Relaxed structures: W4AlSe8

Films of W4AlSe8 with (001) faces were cut to different thicknesses. Each has the bulk's composition, and bare surfaces. Indices refer to the conventional cell of the ordered crystal (F-43m). The in-plane lattice was held at the bulk's, and all atoms relaxed.

W4AlSe8 (F-43m), relaxed in PBEsol:
{"group": "F-43m", "cell": {"a": 10.119}, "sites": [["Al", "4a", 0, 0, 0], ["Se", "16e", 0.137, 0.137, 0.137], ["Se", "16e", 0.138, 0.138, 0.638], ["W", "16e", 0.1, 0.1, 0.4]]}

The (001) surface of W4AlSe8 (F-43m), 5.1 Å film, relaxed in r2SCAN:
13
Lattice="7.2302 0 0 0 7.2302 0 0 0 15.7927" pbc="T T F"
Se 0 1.845 6.267
Se 0 5.385 6.267
Se 3.615 1.576 6.599
Se 3.615 5.654 6.599
W 1.501 0 7.062
W 5.729 0 7.062
Al 3.615 3.615 7.896
W 0 1.501 8.731
W 0 5.729 8.731
Se 1.576 3.615 9.194
Se 5.654 3.615 9.194
Se 1.845 0 9.526
Se 5.385 0 9.526

The (001) surface of W4AlSe8 (F-43m), 5.1 Å film, relaxed in PBEsol:
13
Lattice="7.1553 0 0 0 7.1553 0 0 0 15.7927" pbc="T T F"
Se 0 1.863 6.299
Se 0 5.292 6.299
Se 3.578 1.55 6.579
Se 3.578 5.605 6.579
W 1.493 0 7.049
W 5.662 0 7.049
Al 3.578 3.578 7.896
W 0 1.493 8.744
W 0 5.662 8.744
Se 1.55 3.578 9.213
Se 5.605 3.578 9.213
Se 1.863 0 9.494
Se 5.292 0 9.494

The (001) surface of W4AlSe8 (F-43m), 10.1 Å film, relaxed in r2SCAN:
26
Lattice="7.2302 0 0 0 7.2302 0 0 0 20.8522" pbc="T T F"
Se 0 1.891 6.375
Se 0 5.339 6.375
Se 3.615 1.566 6.526
Se 3.615 5.664 6.526
W 1.471 0 7.059
W 5.759 0 7.059
Al 3.615 3.615 7.781
W 0 1.488 8.876
W 0 5.742 8.876
Se 1.652 3.615 9.228
Se 5.578 3.615 9.228
Se 1.909 0 9.424
Se 5.321 0 9.424
Se 3.615 1.706 11.429
Se 3.615 5.525 11.429
Se 0 1.963 11.625
Se 0 5.267 11.625
W 2.127 3.615 11.976
W 5.103 3.615 11.976
Al 0 0 13.071
W 3.615 2.144 13.793
W 3.615 5.086 13.793
Se 2.049 0 14.326
Se 5.181 0 14.326
Se 1.724 3.615 14.477
Se 5.507 3.615 14.477

The (001) surface of W4AlSe8 (F-43m), 10.1 Å film, relaxed in PBEsol:
26
Lattice="7.1553 0 0 0 7.1553 0 0 0 20.8522" pbc="T T F"
Se 0 1.902 6.425
Se 0 5.253 6.425
Se 3.578 1.534 6.534
Se 3.578 5.621 6.534
W 1.463 0 7.078
W 5.692 0 7.078
Al 3.578 3.578 7.799
W 0 1.484 8.912
W 0 5.671 8.912
Se 1.626 3.578 9.262
Se 5.529 3.578 9.262
Se 1.918 0 9.439
Se 5.237 0 9.439
Se 3.578 1.66 11.414
Se 3.578 5.496 11.414
Se 0 1.951 11.591
Se 0 5.204 11.591
W 2.094 3.578 11.941
W 5.062 3.578 11.941
Al 0 0 13.053
W 3.578 2.114 13.774
W 3.578 5.041 13.774
Se 2.044 0 14.319
Se 5.112 0 14.319
Se 1.676 3.578 14.427
Se 5.479 3.578 14.427

The (001) surface of W4AlSe8 (F-43m), 15.2 Å film, relaxed in r2SCAN:
39
Lattice="7.2302 0 0 0 7.2302 0 0 0 25.9117" pbc="T T F"
Se 0 1.881 6.343
Se 0 5.349 6.343
Se 3.615 1.565 6.5
Se 3.615 5.665 6.5
W 1.479 0 7.043
W 5.751 0 7.043
Al 3.615 3.615 7.755
W 0 1.493 8.847
W 0 5.737 8.847
Se 1.665 3.615 9.204
Se 5.565 3.615 9.204
Se 1.907 0 9.41
Se 5.323 0 9.41
Se 3.615 1.652 11.545
Se 3.615 5.578 11.545
Se 0 1.977 11.575
Se 0 5.253 11.575
W 2.176 3.615 11.962
W 5.054 3.615 11.962
Al 0 0 12.956
W 3.615 2.176 13.95
W 3.615 5.054 13.95
Se 1.977 0 14.336
Se 5.253 0 14.336
Se 1.652 3.615 14.367
Se 5.578 3.615 14.367
Se 0 1.907 16.502
Se 0 5.323 16.502
Se 3.615 1.665 16.708
Se 3.615 5.565 16.708
W 1.493 0 17.065
W 5.737 0 17.065
Al 3.615 3.615 18.157
W 0 1.479 18.868
W 0 5.751 18.868
Se 1.565 3.615 19.412
Se 5.665 3.615 19.412
Se 1.881 0 19.569
Se 5.349 0 19.569

The (001) surface of W4AlSe8 (F-43m), 15.2 Å film, relaxed in PBEsol:
39
Lattice="7.1553 0 0 0 7.1553 0 0 0 25.9117" pbc="T T F"
Se 0 1.892 6.419
Se 0 5.263 6.419
Se 3.578 1.533 6.532
Se 3.578 5.622 6.532
W 1.47 0 7.087
W 5.685 0 7.087
Al 3.578 3.578 7.793
W 0 1.486 8.908
W 0 5.67 8.908
Se 1.639 3.578 9.262
Se 5.517 3.578 9.262
Se 1.918 0 9.451
Se 5.237 0 9.451
Se 3.578 1.607 11.559
Se 0 1.974 11.572
Se 0 5.181 11.572
Se 3.578 5.548 11.559
W 2.145 3.578 11.948
W 5.01 3.578 11.948
Al 0 0 12.956
W 3.578 2.145 13.963
W 3.578 5.01 13.963
Se 1.974 0 14.34
Se 5.181 0 14.34
Se 1.607 3.578 14.353
Se 5.548 3.578 14.353
Se 0 1.918 16.461
Se 0 5.237 16.461
Se 3.578 1.639 16.65
Se 3.578 5.517 16.65
W 1.486 0 17.004
W 5.67 0 17.004
Al 3.578 3.578 18.118
W 0 1.47 18.824
W 0 5.685 18.824
Se 1.533 3.578 19.38
Se 5.622 3.578 19.38
Se 1.892 0 19.492
Se 5.263 0 19.492
